Relaxed structures from a DFT study of the reaction Al(CH3)3(g) → Al(CH3)2* + CH3* (dissociative adsorption; Al(CH3)2 goes to the Ga atom and CH3 to the As atom) at two top atoms that surface each other across a trough (bare Ga and bare As) on clean GaAs(110)

They can include metastable forms and reference structures, such as a clean host or a free molecule. Learned potentials proposed many of the starting structures, and made any amorphous part.

A slab (AlAs30C3Ga30H21), relaxed in r2SCAN+rVV10 with the first 24 atoms held:
85
Lattice="11.9806 0 0 0 11.2954 0 0 0 27.5" pbc="T T F"
H 0 0.529 6.033
H 3.994 0.529 6.033
H 7.987 0.529 6.033
H 1.997 3.73 6
H 5.99 3.73 6
H 9.984 3.73 6
H 0 6.176 6.033
H 3.994 6.176 6.033
H 7.987 6.176 6.033
H 1.997 9.378 6
H 5.99 9.378 6
H 9.984 9.378 6
As 0 1.412 7.282
As 3.994 1.412 7.282
As 7.987 1.412 7.282
Ga 1.997 2.824 7.282
Ga 5.99 2.824 7.282
Ga 9.984 2.824 7.282
As 0 7.06 7.282
As 3.994 7.06 7.282
As 7.987 7.06 7.282
Ga 1.997 8.472 7.282
Ga 5.99 8.472 7.282
Ga 9.984 8.472 7.282
Ga 0 5.572 9.242
Ga 3.994 5.571 9.239
Ga 7.987 5.572 9.242
Ga 3.994 11.221 9.243
Ga 7.99 11.224 9.247
Ga 11.978 11.224 9.246
As 1.996 4.16 9.29
As 5.991 4.16 9.29
As 9.984 4.16 9.295
As 1.995 9.81 9.291
As 5.992 9.81 9.291
As 9.984 9.808 9.292
As 3.994 1.311 11.266
As 7.991 1.317 11.273
As 11.977 1.317 11.273
Ga 1.996 2.73 11.251
Ga 5.991 2.73 11.251
Ga 9.984 2.744 11.269
As 3.993 6.97 11.262
As 7.991 6.962 11.269
As 11.977 6.963 11.269
Ga 1.989 8.385 11.257
Ga 5.998 8.385 11.257
Ga 9.984 8.391 11.264
As 1.991 4.141 13.241
As 5.996 4.14 13.24
As 1.995 9.839 13.24
As 5.993 9.839 13.24
As 9.984 4.172 13.274
Ga 3.993 5.545 13.28
Ga 0.012 5.582 13.326
Ga 7.974 5.582 13.326
As 9.984 9.837 13.253
Ga 3.994 11.265 13.351
Ga 7.989 11.267 13.356
Ga 11.979 11.267 13.356
Ga 1.92 8.039 14.821
Ga 6.068 8.039 14.821
Ga 9.984 8.006 14.809
Ga 9.984 2.342 14.856
Ga 1.997 2.418 14.971
Ga 5.991 2.421 14.974
As 3.994 6.904 15.371
As 3.994 1.137 15.483
As 7.991 1.156 15.516
As 11.976 1.155 15.515
As 8.005 6.795 15.496
As 11.962 6.795 15.496
H 2.287 4.252 16.022
H 5.714 4.263 16.018
C 2.376 4.194 17.121
C 5.617 4.187 17.115
H 5.412 3.157 17.428
H 2.565 3.166 17.451
H 1.418 4.527 17.524
H 6.576 4.501 17.529
Al 3.999 5.31 17.489
C 4.005 6.56 18.995
H 3.124 7.208 18.997
H 4.887 7.207 18.992
H 4.007 6.023 19.949

A slab (AlAs30C3Ga30H21), relaxed in r2SCAN+rVV10 with the first 24 atoms held:
85
Lattice="11.9806 0 0 0 11.2954 0 0 0 27.5" pbc="T T F"
H 0 0.529 6.033
H 3.994 0.529 6.033
H 7.987 0.529 6.033
H 1.997 3.73 6
H 5.99 3.73 6
H 9.984 3.73 6
H 0 6.176 6.033
H 3.994 6.176 6.033
H 7.987 6.176 6.033
H 1.997 9.378 6
H 5.99 9.378 6
H 9.984 9.378 6
As 0 1.412 7.282
As 3.994 1.412 7.282
As 7.987 1.412 7.282
Ga 1.997 2.824 7.282
Ga 5.99 2.824 7.282
Ga 9.984 2.824 7.282
As 0 7.06 7.282
As 3.994 7.06 7.282
As 7.987 7.06 7.282
Ga 1.997 8.472 7.282
Ga 5.99 8.472 7.282
Ga 9.984 8.472 7.282
Ga 0.005 5.568 9.237
Ga 3.99 5.566 9.234
Ga 7.99 5.568 9.239
Ga 3.997 11.225 9.244
Ga 7.989 11.226 9.246
Ga 11.976 11.226 9.249
As 1.997 4.154 9.293
As 5.991 4.159 9.299
As 9.986 4.161 9.293
As 1.996 9.815 9.288
As 5.993 9.809 9.289
As 9.982 9.807 9.293
Ga 1.986 8.385 11.247
Ga 6.006 8.368 11.241
As 3.993 1.318 11.264
As 7.991 1.326 11.268
As 11.976 1.327 11.269
Ga 1.994 2.739 11.268
Ga 5.988 2.74 11.275
Ga 9.986 2.752 11.272
As 7.997 6.95 11.272
As 0 6.956 11.265
As 3.993 6.968 11.255
Ga 9.989 8.385 11.262
Ga 3.956 5.518 13.249
As 5.998 9.835 13.204
As 10.007 9.841 13.241
As 1.985 9.868 13.21
As 1.985 4.089 13.279
As 5.987 4.145 13.301
As 9.993 4.168 13.289
Ga 0.038 5.564 13.314
Ga 7.984 5.573 13.335
Ga 8.002 11.248 13.327
Ga 4 11.264 13.339
Ga 0.003 0.016 13.37
Ga 9.979 8.021 14.804
Ga 1.88 8.093 14.796
Ga 6.107 8.066 14.801
Ga 5.969 2.281 14.873
Ga 10.004 2.324 14.867
Ga 2.012 2.557 15.23
As 3.983 6.981 15.292
As 3.983 1.081 15.479
As 7.998 1.128 15.491
As 0.013 1.158 15.533
As 8.012 6.8 15.506
As 11.961 6.811 15.48
H 3.387 4.153 16.115
H 1.706 4.748 16.638
C 2.464 3.967 16.676
H 6.027 4.398 16.715
Al 3.863 5.605 17.419
H 2.602 3.472 17.636
C 5.562 4.662 17.674
H 5.424 3.734 18.238
H 6.306 5.26 18.209
H 1.909 6.936 18.429
C 2.881 6.584 18.786
H 3.442 7.462 19.121
H 2.699 5.963 19.668

A slab (AlAs30C3Ga30H21), relaxed in r2SCAN+rVV10 with the first 24 atoms held:
85
Lattice="11.9806 0 0 0 11.2954 0 0 0 27.5" pbc="T T F"
H 0 0.529 6.033
H 3.994 0.529 6.033
H 7.987 0.529 6.033
H 1.997 3.73 6
H 5.99 3.73 6
H 9.984 3.73 6
H 0 6.176 6.033
H 3.994 6.176 6.033
H 7.987 6.176 6.033
H 1.997 9.378 6
H 5.99 9.378 6
H 9.984 9.378 6
As 0 1.412 7.282
As 3.994 1.412 7.282
As 7.987 1.412 7.282
Ga 1.997 2.824 7.282
Ga 5.99 2.824 7.282
Ga 9.984 2.824 7.282
As 0 7.06 7.282
As 3.994 7.06 7.282
As 7.987 7.06 7.282
Ga 1.997 8.472 7.282
Ga 5.99 8.472 7.282
Ga 9.984 8.472 7.282
Ga 0 5.569 9.239
Ga 3.996 5.566 9.238
Ga 7.981 5.57 9.242
Ga 0.001 11.223 9.243
Ga 3.995 11.226 9.243
Ga 7.988 11.223 9.24
As 1.997 4.159 9.292
As 5.99 4.152 9.302
As 9.981 4.16 9.294
As 1.999 9.813 9.289
As 5.99 9.81 9.29
As 9.985 9.809 9.291
Ga 5.982 8.369 11.244
Ga 9.991 8.373 11.249
As 0.003 1.324 11.267
As 3.994 1.322 11.265
As 7.984 1.326 11.262
Ga 2.002 2.747 11.269
Ga 5.984 2.748 11.293
Ga 9.988 2.743 11.269
As 0.009 6.96 11.26
As 3.987 6.955 11.262
As 7.987 6.96 11.268
Ga 1.998 8.388 11.252
As 1.995 9.828 13.238
As 5.944 9.8 13.237
As 9.992 9.815 13.237
Ga 7.952 11.153 13.24
As 5.994 4.149 13.289
As 2.012 4.169 13.275
As 9.993 4.201 13.253
Ga 0.019 5.6 13.33
Ga 4.016 5.59 13.33
Ga 7.965 5.594 13.338
Ga 0.002 11.248 13.326
Ga 3.98 11.269 13.335
Ga 2.038 2.326 14.844
Ga 10.059 2.377 14.816
Ga 1.989 8.008 14.811
Ga 5.983 7.992 14.826
Ga 9.996 7.999 14.814
Ga 5.965 2.571 15.144
As 8.033 1.159 15.302
As 0.027 1.146 15.493
As 4.016 1.121 15.483
As 0.004 6.807 15.489
As 3.98 6.818 15.483
As 7.995 6.831 15.484
H 5.002 4.163 16.562
C 5.974 3.795 16.909
H 6.654 4.649 16.872
H 9.23 4.052 17.085
Al 7.415 2.258 17.496
C 8.99 3.349 17.892
H 5.735 3.556 17.958
H 9.873 2.729 18.073
H 5.677 0.528 18.257
C 6.557 0.996 18.704
H 8.841 3.961 18.788
H 7.248 0.194 18.979
H 6.234 1.478 19.633
